Relaxed surfaces of GdAgTe2 (P-421m)

Miller indices refer to the conventional cell with roughly a = 7.2 Å, c = 4.7 Å. A slab's termination, or an adsorbate's site, needn't be the most stable one. Unless it was free, the lattice is the bulk crystal's, which may come from another functional.

A (001) slab (12 Ag, 12 Gd and 24 Te atoms), relaxed in r2SCAN:
48
Lattice="7.2026 0 0 0 14.4053 0 0 0 27.4234" pbc="T T F"
Te 5.645 2.044 7.604
Te 1.553 5.155 7.602
Te 5.645 9.246 7.604
Te 1.553 12.357 7.602
Gd 3.6 7.2 8.445
Gd 3.6 14.403 8.445
Ag 0 -0.001 8.98
Ag 3.6 3.601 8.98
Ag 0 7.201 8.98
Ag 3.6 10.803 8.98
Gd -0.001 3.599 9.754
Gd -0.001 10.802 9.754
Te 2.085 1.515 10.444
Te 5.118 5.685 10.445
Te 2.085 8.718 10.444
Te 5.118 12.888 10.445
Te 5.736 2.135 12.341
Te 1.469 5.07 12.34
Te 5.736 9.337 12.341
Te 1.469 12.272 12.34
Gd 3.604 0 12.864
Gd 3.604 7.203 12.864
Ag 0 0 13.711
Ag 3.601 3.601 13.712
Ag 0 7.203 13.711
Ag 3.601 10.804 13.712
Gd 0.002 3.601 14.56
Gd 0.002 10.804 14.56
Te 2.134 1.466 15.082
Te 5.07 5.734 15.083
Te 2.134 8.669 15.082
Te 5.07 12.937 15.083
Te 5.686 2.086 16.979
Te 1.516 5.119 16.978
Te 5.686 9.289 16.979
Te 1.516 12.322 16.978
Gd 3.601 0.002 17.669
Gd 3.601 7.205 17.669
Ag 7.201 0.001 18.444
Ag 3.601 3.603 18.443
Ag 7.201 7.203 18.444
Ag 3.601 10.805 18.443
Gd 7.201 3.604 18.978
Gd 7.201 10.806 18.978
Te 2.044 1.558 19.819
Te 5.155 5.649 19.822
Te 2.044 8.76 19.819
Te 5.155 12.852 19.822

A (102) slab (20 Ag, 20 Gd and 40 Te atoms), relaxed in r2SCAN:
80
Lattice="14.4053 0 0 -7.2026 15.1544 0 0 0 27.0426" pbc="T T F"
Te 2.153 0.449 7.786
Te 9.356 0.449 7.786
Te -1.987 4.358 8.899
Te 5.215 4.358 8.899
Te 1.242 11.328 8.93
Te 8.444 11.328 8.93
Gd 0.035 2.15 9.133
Gd 7.237 2.15 9.133
Ag 0.272 13.894 9.1
Ag 7.475 13.894 9.1
Ag 3.591 2.111 9.609
Ag 10.793 2.111 9.609
Gd -3.89 13.34 9.602
Gd 3.313 13.34 9.602
Te 2.138 7.188 9.768
Te 9.34 7.188 9.768
Te 5.592 0.128 10.55
Te 12.794 0.128 10.55
Ag 0.026 5.444 10.681
Ag 7.229 5.444 10.681
Gd 0.198 9.168 10.939
Gd 7.4 9.168 10.939
Te -2.222 11.14 11.142
Te 4.981 11.14 11.142
Te 1.542 3.013 11.502
Te 8.745 3.013 11.502
Gd 3.707 5.208 11.467
Gd 10.909 5.208 11.467
Ag -3.654 8.663 11.765
Ag 3.549 8.663 11.765
Te -5.121 14.026 12.294
Te 2.082 14.026 12.294
Te -1.391 7.059 12.613
Te 5.812 7.059 12.613
Ag -0.077 12.092 12.875
Ag 7.125 12.092 12.875
Gd 0.006 0.902 13.263
Gd 7.208 0.902 13.263
Te 5.065 3.008 13.457
Te 12.267 3.008 13.457
Te 1.464 9.722 13.585
Te 8.667 9.722 13.585
Gd -3.595 11.832 13.78
Gd 3.608 11.832 13.78
Ag 3.525 0.636 14.169
Ag 10.727 0.636 14.169
Te 2.209 5.672 14.431
Te 9.412 5.672 14.431
Te -1.519 13.861 14.747
Te 5.684 13.861 14.747
Ag -0.053 4.068 15.275
Ag 7.15 4.068 15.275
Te -2.065 9.717 15.548
Te 5.138 9.717 15.548
Gd 0.105 7.525 15.575
Gd 7.307 7.525 15.575
Te 1.378 1.592 15.902
Te 8.581 1.592 15.902
Gd 3.799 3.564 16.103
Gd 11.002 3.564 16.103
Ag 3.621 7.292 16.361
Ag 10.823 7.292 16.361
Te -5.225 12.604 16.484
Te 1.978 12.604 16.484
Te -1.466 5.547 17.268
Te 5.737 5.547 17.268
Ag -0.016 10.616 17.439
Ag 7.186 10.616 17.439
Gd -0.298 14.552 17.442
Gd 6.904 14.552 17.442
Gd -3.579 10.587 17.909
Gd 3.623 10.587 17.909
Ag -3.342 13.993 17.934
Ag 3.86 13.993 17.934
Te 4.827 1.402 18.119
Te 12.03 1.402 18.119
Te 1.607 8.373 18.149
Te 8.81 8.373 18.149
Te -1.457 12.287 19.254
Te 5.746 12.287 19.254

A (101) slab (8 Ag, 8 Gd and 16 Te atoms), relaxed in r2SCAN:
32
Lattice="7.2026 0 0 0 8.6037 0 0 0 29.7798" pbc="T T F"
Te 5.877 3.633 7.657
Te 4.893 7.993 7.829
Ag 3.956 5.513 8.555
Gd 7.005 6.212 8.967
Gd 3.856 1.974 9.196
Ag 7.079 2.5 9.926
Te 1.456 0.101 9.969
Te 2.072 4.4 10.203
Te 5.725 6.259 11.72
Ag 3.527 8.195 11.926
Te 5.033 2.074 11.962
Gd 0.057 0.131 12.717
Gd 3.486 4.629 13.033
Te 1.402 2.654 14.034
Ag 0.022 5.173 13.95
Te 2.154 7.123 14.235
Te 5.755 0.157 15.545
Te 5.004 4.627 15.746
Ag 3.623 2.107 15.829
Gd 7.087 2.652 16.747
Gd 3.659 7.15 17.063
Te 1.432 5.207 17.818
Ag 7.128 7.69 17.854
Te 2.124 1.022 18.06
Te 5.673 2.881 19.577
Te 5.057 7.18 19.811
Ag 3.478 4.781 19.854
Gd 0.254 5.307 20.584
Gd 3.404 1.069 20.813
Ag 0.354 1.768 21.225
Te 1.292 7.891 21.951
Te 2.276 3.648 22.122
